Relaxed surfaces of ZnO (P42/mnm)

Miller indices refer to the conventional cell with roughly a = 5.6 Å, c = 3.2 Å. A slab's termination, or an adsorbate's site, needn't be the most stable one. Unless it was free, the lattice is the bulk crystal's, which may come from another functional.

A (100) slab (12 O and 12 Zn atoms), relaxed in r2SCAN:
24
Lattice="3.2487 0 0 0 5.5133 0 0 0 28.4757" pbc="T T F"
O 0 1.012 7.068
Zn 0 4.706 7.367
Zn 1.624 1.786 7.653
O 1.624 3.781 7.748
O 1.624 1.732 9.748
Zn 1.624 3.685 9.807
Zn 0 0.988 10.468
O 0 4.493 10.48
O 0 1.003 12.491
Zn 0 4.52 12.5
Zn 1.624 1.755 13.231
O 1.624 3.761 13.232
O 1.624 1.752 15.244
Zn 1.624 3.758 15.245
Zn 0 0.993 15.976
O 0 4.51 15.985
O 0 1.02 17.996
Zn 0 4.525 18.007
Zn 1.624 1.828 18.668
O 1.624 3.782 18.728
O 1.624 1.732 20.728
Zn 1.624 3.727 20.823
Zn 0 0.808 21.109
O 0 4.502 21.408
